Relaxed point defects in Fe6CoSi (P4/mmm)

Each is one defect in a periodic cell, named by the atoms that it adds and removes. Nearby atoms may have rearranged, and its site needn't be the most stable one. Unless it was free, the lattice is the bulk crystal's, which may come from another functional.

One interstitial H atom (Co4Fe24HSi4, net moment 68.8 μB), relaxed in r2SCAN with the lattice free:
33
Lattice="7.9711 -0.0029 0 -7.9741 7.9901 0 -19.9351 19.9751 5.8068" pbc="T T T"
Si 1.992 1.983 0.004
Fe -0.012 3.984 0.001
Fe 3.973 3.968 0.014
Si -1.995 5.978 0.003
Si 1.964 5.978 0.012
Fe -3.999 7.979 0.006
Fe -8.008 9.944 1.398
Fe -3.997 5.979 1.486
Fe -0.015 5.985 1.484
Fe -5.991 7.977 1.484
Fe -2.007 7.974 1.484
Fe -3.993 9.969 1.487
Fe -9.982 11.974 1.484
Fe -5.985 11.975 1.482
H -7.558 10.428 2.907
Co -8.001 12.025 2.907
Co -3.998 11.97 2.907
Fe -9.98 13.971 2.907
Fe -5.994 13.969 2.907
Co -11.97 15.962 2.907
Co -7.989 15.959 2.907
Fe -13.933 17.953 2.907
Fe -9.976 17.962 2.907
Fe -13.966 15.967 4.33
Fe -9.981 15.964 4.33
Fe -11.967 17.959 4.326
Fe -17.956 19.964 4.33
Fe -13.959 19.965 4.332
Fe -19.945 21.959 4.327
Fe -15.963 21.965 4.329
Fe -15.982 17.934 4.416
Fe -11.975 19.948 5.8
Si -13.984 21.958 5.802

One interstitial F atom (Co8FFe48Si8, net moment 136.3 μB), relaxed in r2SCAN with the lattice free:
65
Lattice="-8.0481 0 -5.7736 0 8.0107 5.7737 0 8.0107 -5.7736" pbc="T T T"
Fe -6.043 8.016 -10.063
Fe -6.043 6.023 -8.666
Fe -6.043 9.932 -8.666
Fe -6.043 8.016 -7.268
Fe -6.043 12.007 -6.751
Si -6.043 6.131 -5.841
Fe -4.033 8.002 -5.779
Si -2.018 10.011 -5.779
Si -6.043 9.872 -5.717
Fe -6.042 3.997 -4.806
Fe -2.032 3.997 -4.284
Fe -4.016 6.012 -4.326
Fe -0.019 6.007 -4.295
Fe -6.043 7.987 -4.289
Fe -2.018 8.002 -4.319
Fe -4.018 9.997 -4.295
Fe -0.021 9.992 -4.326
Fe -6.043 12.007 -4.29
Fe -2.005 12.007 -4.284
Fe -4.018 14.017 -4.295
F -6.042 3.997 -2.892
Co -3.925 3.997 -2.892
Fe -2.014 6.016 -2.892
Fe -6.042 6.072 -2.892
Co -4.015 7.996 -2.892
Co -0.022 8.008 -2.892
Fe -6.043 9.981 -2.892
Fe -2.023 9.987 -2.892
Co -4.027 12.007 -2.892
Co -0.112 12.007 -2.892
Fe -4.016 1.981 -1.458
Fe -2.032 3.997 -1.5
Fe -4.016 6.012 -1.458
Fe -0.019 6.007 -1.489
Fe -6.042 7.987 -1.495
Fe -2.018 8.002 -1.465
Fe -4.018 9.997 -1.489
Fe -0.021 9.992 -1.458
Fe -6.043 12.007 -1.494
Fe -2.005 12.007 -1.5
Fe -4.018 14.017 -1.489
Fe -0.1 3.997 -0.057
Si -6.042 9.872 -0.067
Fe -3.937 12.007 -0.057
Fe -3.937 3.997 0.047
Si -2.018 5.993 -0.005
Fe -4.033 8.002 -0.005
Fe -0.004 8.002 -0.005
Si -2.018 10.011 -0.005
Fe -0.1 12.007 0.047
Si -2.018 14.004 -0.005
Fe -0.004 16.013 -0.005
Si -6.042 6.131 0.057
Fe -0.021 6.012 1.448
Fe -4.016 9.992 1.448
Fe -2.018 8.002 1.454
Fe -0.019 9.997 1.478
Fe -2.023 6.016 2.882
Co -4.015 8.008 2.882
Co -0.022 7.996 2.882
Fe -2.014 9.987 2.882
Co -0.01 12.007 2.882
Fe -0.021 6.012 4.315
Fe -2.018 8.002 4.309
Fe -0.019 9.997 4.285

One interstitial N atom (Co8Fe48NSi8, net moment 134.5 μB), relaxed in r2SCAN with the lattice free:
65
Lattice="7.9954 0.0317 5.7588 7.9954 0.0317 -5.7589 0.0317 7.9954 -5.7589" pbc="T T T"
Fe 8.028 6.037 -10.063
Fe 10.025 6.041 -8.627
Co 8.01 8.004 -8.634
Fe 8.006 5.949 -7.259
Fe 5.956 7.999 -7.259
Fe 10.003 8.021 -7.193
Si 6.055 2.026 -5.771
Fe 8.027 3.973 -5.771
Fe 4.078 4.071 -5.771
Si 10.015 5.94 -5.771
Si 2.033 6.049 -5.771
Si 6.01 6.003 -5.771
Fe 7.804 7.797 -5.771
Fe 6.012 0.026 -4.304
Fe 9.98 0.043 -4.278
Fe 4.074 2.041 -4.291
Fe 8.013 2.01 -4.278
Fe 11.98 2.043 -4.294
Fe 6.039 4.019 -4.289
Fe 10.014 4.01 -4.294
Fe 2.047 4.067 -4.291
Fe 8.006 5.949 -4.284
Fe 4.026 6.033 -4.289
Fe 12.015 6.047 -4.324
Fe 5.956 7.999 -4.284
Fe 10.003 8.021 -4.349
Co 11.974 0.05 -2.862
Fe 6.016 2.023 -2.868
Fe 10.018 2.047 -2.88
Co 4.032 4.025 -2.88
Co 8.021 4.003 -2.862
Co 12.027 4.057 -2.904
Fe 6.014 6.007 -2.86
Fe 10.025 6.041 -2.916
Fe 14.009 6.039 -2.924
Co 8.01 8.004 -2.908
Fe 3.985 2.012 -1.489
Fe 12.07 2.072 -1.492
Fe 2.018 3.978 -1.489
Fe 6.022 4.013 -1.46
Fe 10.043 4.099 -1.492
Fe 14.035 4.051 -1.495
Fe 4.02 6.015 -1.46
Fe 8.028 6.037 -1.479
Fe 12.021 6.064 -1.495
Fe 7.996 2.001 -1.434
Fe 3.948 0.025 -0.012
Fe 12.04 0.059 -0.012
N 9.081 1.111 -0.012
Si 1.992 1.985 -0.012
Si 5.915 2.012 -0.012
Si 10.301 2.33 -0.012
Fe 4.011 4.005 -0.012
Fe 8.03 4.069 -0.012
Si 6.026 6.019 -0.012
Fe 7.996 2.001 1.41
Fe 6.022 4.013 1.435
Co 11.974 0.05 2.838
Fe 6.016 2.023 2.843
Co 8.021 4.003 2.838
Fe 10.018 2.048 2.855
Fe 6.012 0.026 4.28
Fe 9.98 0.043 4.253
Fe 8.013 2.01 4.253
Fe 8.003 0.033 5.747

One interstitial B atom (BCo8Fe48Si8, net moment 134.1 μB), relaxed in r2SCAN with the lattice free:
65
Lattice="7.9634 0 5.8039 7.9633 0 -5.8039 0 7.9831 -5.8039" pbc="T T T"
Fe 7.965 6.021 -10.088
Co 7.965 4.006 -8.682
Fe 5.969 6.006 -8.682
Fe 9.961 6.006 -8.682
Co 4 7.977 -8.682
Co 11.93 7.977 -8.682
Fe 3.983 5.987 -7.254
Fe 7.965 6.021 -7.276
Fe 3.983 3.99 -5.78
Fe 11.947 3.99 -5.78
Fe 7.965 4.071 -5.847
Si 1.987 5.987 -5.78
Si 5.98 5.987 -5.78
Si 9.95 5.987 -5.78
Si 13.943 5.987 -5.78
Fe 7.965 7.903 -5.713
Fe 7.965 1.996 -4.73
Fe 5.978 0.016 -4.322
Fe 9.952 0.016 -4.322
Fe 4.019 1.996 -4.291
Fe 11.912 1.996 -4.291
Fe 2.006 4.011 -4.28
Fe 5.978 3.975 -4.322
Fe 9.952 3.975 -4.322
Fe 13.924 4.011 -4.28
Fe 3.983 5.987 -4.306
Fe 7.965 5.953 -4.284
Fe 11.947 5.987 -4.306
Fe 5.961 7.963 -4.28
Fe 9.969 7.963 -4.28
Co 7.965 0.01 -2.878
Fe 2.02 1.996 -2.878
Fe 5.984 1.996 -2.878
B 7.965 1.996 -2.878
Fe 9.946 1.996 -2.878
Fe 13.91 1.996 -2.878
Co 4 3.997 -2.878
Co 7.965 3.982 -2.878
Co 11.93 3.997 -2.878
Fe 5.969 5.969 -2.878
Fe 9.961 5.969 -2.878
Co 7.965 7.969 -2.878
Fe 4.019 1.996 -1.465
Fe 11.912 1.996 -1.465
Fe 2.006 4.011 -1.477
Fe 13.924 4.011 -1.477
Fe 3.983 5.987 -1.45
Fe 7.965 5.953 -1.473
Fe 5.961 7.963 -1.477
Fe 9.969 7.963 -1.477
Fe 5.978 0.016 -1.435
Fe 9.952 0.016 -1.435
Fe 5.978 3.975 -1.435
Fe 9.952 3.975 -1.435
Fe 7.965 1.996 -1.027
Si 2.08 1.996 -0.055
Si 13.85 1.996 -0.055
Fe 3.983 0.001 0.024
Fe 11.947 0.001 0.024
Fe 7.965 7.903 -0.043
Si 5.886 1.996 0.103
Si 10.044 1.996 0.103
Fe 7.965 4.071 0.091
Fe 7.965 1.996 1.531
Fe 7.965 1.996 4.32

One interstitial C atom (CCo8Fe48Si8, net moment 133.5 μB), relaxed in r2SCAN with the lattice free:
65
Lattice="-7.9532 0 -5.8232 0 7.9422 5.8232 0 7.9423 -5.8231" pbc="T T T"
Fe -5.971 7.974 -10.157
Fe -7.951 9.914 -10.192
Fe -5.971 5.971 -8.74
Fe -5.971 7.974 -7.323
Fe -7.951 9.914 -7.288
Fe -3.991 9.914 -7.288
Fe -5.971 11.905 -6.958
Si -5.971 6.004 -5.907
Fe -3.985 7.934 -5.828
Si -5.971 9.864 -5.75
Fe -3.931 11.905 -5.768
Si -5.971 13.946 -5.75
Fe -5.971 3.962 -4.699
Fe -3.991 1.972 -4.369
Fe -7.951 5.953 -4.369
Fe -3.991 5.953 -4.369
Fe -2.029 3.962 -4.33
Fe -0.026 5.959 -4.326
Fe -5.971 7.893 -4.334
Fe -1.995 7.934 -4.347
Fe -3.964 9.908 -4.326
Fe -5.971 11.905 -4.31
Fe -1.96 11.905 -4.33
Fe -3.964 13.901 -4.326
Co -3.98 0.007 -2.917
Fe -5.971 2.022 -2.917
Fe -2.012 1.975 -2.917
Co -7.937 3.962 -2.917
C -5.971 3.962 -2.917
Co -4.005 3.962 -2.917
Co -0.022 3.962 -2.917
Fe -5.971 5.903 -2.917
Fe -2.012 5.95 -2.917
Co -3.98 7.918 -2.917
Co -0.009 7.95 -2.917
Fe -5.971 9.896 -2.917
Fe -1.977 9.917 -2.917
Co -3.967 11.905 -2.917
Fe -2.029 3.962 -1.504
Fe -7.951 5.953 -1.465
Fe -3.991 5.953 -1.465
Fe -0.026 5.959 -1.508
Fe -5.971 7.893 -1.5
Fe -1.995 7.934 -1.487
Fe -3.964 9.908 -1.508
Fe -5.971 11.905 -1.523
Fe -1.96 11.905 -1.504
Fe -3.964 13.901 -1.508
Fe -0.059 3.962 -0.065
Si -5.971 9.863 -0.084
Fe -3.931 11.905 -0.065
Si -1.995 1.985 -0.005
Si -1.995 5.939 -0.005
Fe -3.985 7.934 -0.005
Fe -0.004 7.934 -0.005
Si -1.995 9.928 -0.005
Si -1.995 13.882 -0.005
Fe -0.004 15.876 -0.005
Fe -0.059 11.905 0.055
Fe -1.995 7.934 1.477
Fe -0.026 9.908 1.497
Fe -1.977 5.95 2.906
Co -0.009 7.917 2.906
Fe -1.995 7.933 4.336
Fe -0.026 9.908 4.315

One interstitial He atom (Co8Fe48HeSi8, net moment 134.6 μB), relaxed in r2SCAN with the lattice free:
65
Lattice="-7.9646 0.0138 -5.7756 -0.0138 7.9646 5.7756 0.0108 7.9892 -5.8093" pbc="T T T"
Fe -5.956 5.99 -8.671
Fe -5.968 9.989 -8.641
Fe -5.973 7.989 -7.26
Fe -7.959 4.021 -5.802
Si -5.971 6.01 -5.777
Si -1.994 5.984 -5.785
Fe -7.963 7.994 -5.779
Fe -3.99 7.993 -5.793
Si -5.974 9.982 -5.794
Fe -7.964 11.966 -5.793
He -7.061 0.917 -4.857
Fe -1.995 11.982 -4.356
Fe -3.975 13.962 -4.356
Fe -4.014 2.007 -4.323
Fe -5.972 3.964 -4.323
Fe -1.986 3.99 -4.318
Fe -7.967 5.997 -4.314
Fe -3.988 5.992 -4.318
Fe 0.004 5.974 -4.319
Fe -5.978 7.991 -4.308
Fe -2.004 7.983 -4.319
Fe -7.965 9.979 -4.308
Fe -3.98 9.985 -4.332
Fe -0.132 10.115 -4.269
Fe -5.972 11.976 -4.332
Fe -5.841 15.825 -4.269
Fe -1.991 2 -2.895
Co -3.986 3.992 -2.902
Co 0.005 3.992 -2.902
Fe -5.978 5.988 -2.895
Fe -1.998 5.98 -2.903
Co -3.986 7.984 -2.902
Co -0.019 7.959 -2.865
Fe -5.959 9.998 -2.907
Fe -2.002 9.987 -2.896
Co -3.968 11.988 -2.93
Co -0.001 11.99 -2.911
Co -3.967 15.956 -2.911
Fe -3.991 1.995 -1.475
Fe -5.983 3.987 -1.475
Fe -1.994 3.992 -1.487
Fe -3.987 5.984 -1.487
Fe 0 5.99 -1.484
Fe -5.994 8.01 -1.466
Fe -1.988 7.979 -1.484
Fe -7.946 9.962 -1.466
Fe -3.903 9.988 -1.532
Fe -0.003 9.97 -1.484
Fe -1.985 11.983 -1.493
Fe -5.969 12.054 -1.532
Fe -3.974 13.971 -1.493
Si -5.786 10.171 -0.243
Fe -0.134 15.823 -0.107
Si -2.034 1.987 -0.038
Fe -3.993 3.985 -0.011
Si -5.991 5.945 -0.038
Si -1.99 5.988 -0.017
Fe -3.972 7.984 -0.027
Si -1.982 9.972 -0.002
Fe -3.972 11.985 -0.028
Fe -1.995 7.976 1.462
Fe -2 5.979 2.866
Co -0.008 7.97 2.879
Fe -0.024 5.948 4.29
Fe -2.03 7.955 4.29

One interstitial S atom (Co8Fe48SSi8, net moment 135.5 μB), relaxed in r2SCAN with the lattice free:
65
Lattice="-8.1157 0.1292 -5.7627 -0.1295 8.025 5.7627 -0.1295 8.0251 -5.7626" pbc="T T T"
Fe -6.199 6.121 -8.649
Co -8.221 8.205 -8.649
Fe -8.183 10.252 -7.259
Fe -6.178 8.074 -7.216
Fe -4.147 10.046 -7.175
Fe -6.219 12.041 -6.701
Si -6.251 6.156 -5.836
Fe -8.234 8.225 -5.801
Fe -8.104 0.2 -5.735
Si -2.174 6.088 -5.716
Fe -4.168 8.049 -5.736
Si -6.172 9.944 -5.655
Fe -4.156 12.066 -5.707
Si -6.38 14.181 -5.7
Fe -6.09 4.016 -4.835
Fe -8.053 2.227 -4.277
Fe -2.139 4.051 -4.273
Fe -4.212 6.032 -4.3
Fe -0.142 6.068 -4.269
Fe -6.222 8.02 -4.268
Fe -2.139 8.085 -4.28
Fe -4.165 10.056 -4.263
Fe -8.262 10.193 -4.301
Fe -6.293 12.105 -4.252
Fe -4.296 14.095 -4.303
Fe -6.307 16.1 -4.32
Fe -5.868 1.85 -2.887
S -6.622 3.766 -2.887
Co -4.154 4.017 -2.887
Co -0.093 4.038 -2.887
Fe -6.248 6.019 -2.887
Fe -2.17 6.073 -2.887
Co -4.179 8.04 -2.887
Fe -6.227 10.062 -2.887
Fe -2.149 10.087 -2.887
Co -4.253 12.092 -2.887
Co -0.53 12.282 -2.886
Fe -2.139 4.051 -1.5
Fe -4.212 6.032 -1.473
Fe -0.142 6.068 -1.504
Fe -6.222 8.02 -1.505
Fe -2.139 8.085 -1.493
Fe -4.165 10.056 -1.51
Fe -8.262 10.193 -1.472
Fe -6.293 12.105 -1.521
Fe -4.296 14.095 -1.47
Fe -2.02 0.056 -1.444
Fe -2.272 12.121 -1.447
Fe -0.293 14.145 -1.413
Fe -0.174 4.09 -0.064
Si -2.174 6.088 -0.057
Si -6.172 9.944 -0.118
Fe -4.156 12.066 -0.066
Si -1.997 2.066 0.035
Fe -4.168 8.049 -0.037
Si -2.127 10.091 -0.046
Fe -0.304 12.115 0.053
Fe -2.143 4.096 1.437
Fe -0.164 6.12 1.403
Fe -2.149 8.081 1.433
Fe -4.147 10.046 1.402
Fe -2.184 6.118 2.876
Co -4.132 8.05 2.876
Co -0.151 8.051 2.876
Fe -2.169 10.058 2.876

One interstitial P atom (Co8Fe48PSi8, net moment 135.1 μB), relaxed in r2SCAN with the lattice free:
65
Lattice="-8.085 0.1265 -5.7817 -0.1269 8.0274 5.7817 -0.1268 8.0275 -5.7816" pbc="T T T"
Fe -6.177 6.113 -8.678
Co -8.19 8.196 -8.678
Fe -5.96 9.835 -8.678
Fe -8.138 10.257 -7.304
Fe -6.155 8.062 -7.234
Fe -4.128 10.028 -7.199
Fe -6.267 12.053 -6.688
Fe -8.075 0.191 -5.753
Si -6.218 6.167 -5.849
Fe -4.154 8.034 -5.751
Fe -8.202 8.219 -5.821
Si -2.178 6.07 -5.729
Si -6.14 9.942 -5.684
Fe -4.165 12.053 -5.728
Si -6.345 14.195 -5.725
Fe -6.14 4.026 -4.886
Fe -8.011 2.229 -4.27
Fe -2.161 4.036 -4.28
Fe -4.211 6.019 -4.309
Fe -0.148 6.065 -4.278
Fe -6.201 8.029 -4.281
Fe -2.132 8.073 -4.293
Fe -4.152 10.047 -4.276
Fe -8.23 10.189 -4.319
Fe -6.279 12.104 -4.265
Fe -2.276 12.11 -4.341
Fe -4.278 14.083 -4.317
Fe -6.281 16.089 -4.34
P -6.548 3.757 -2.896
Co -4.189 4.002 -2.896
Co -0.108 4.032 -2.896
Fe -6.235 6.025 -2.896
Fe -2.176 6.06 -2.896
Co -4.168 8.032 -2.896
Fe -6.207 10.062 -2.896
Fe -2.141 10.081 -2.896
Co -4.243 12.085 -2.896
Co -0.52 12.287 -2.896
Fe -2.161 4.036 -1.512
Fe -4.211 6.019 -1.483
Fe -0.148 6.065 -1.514
Fe -6.201 8.029 -1.511
Fe -2.132 8.073 -1.499
Fe -4.152 10.047 -1.516
Fe -8.23 10.189 -1.473
Fe -6.279 12.104 -1.527
Fe -2.276 12.11 -1.451
Fe -4.278 14.083 -1.475
Fe -2.012 0.041 -1.444
Fe -0.295 14.136 -1.421
Fe -0.213 4.09 -0.073
Si -2.178 6.07 -0.063
Si -6.14 9.942 -0.108
Si -2.117 10.078 -0.051
Fe -4.165 12.053 -0.064
Si -1.99 2.05 0.041
Fe -4.154 8.034 -0.041
Fe -0.339 12.118 0.062
Fe -0.168 6.109 1.411
Fe -2.139 8.069 1.434
Fe -4.128 10.028 1.407
Fe -2.179 6.106 2.886
Co -4.11 8.033 2.886
Co -0.153 8.047 2.886
Fe -2.164 10.046 2.886
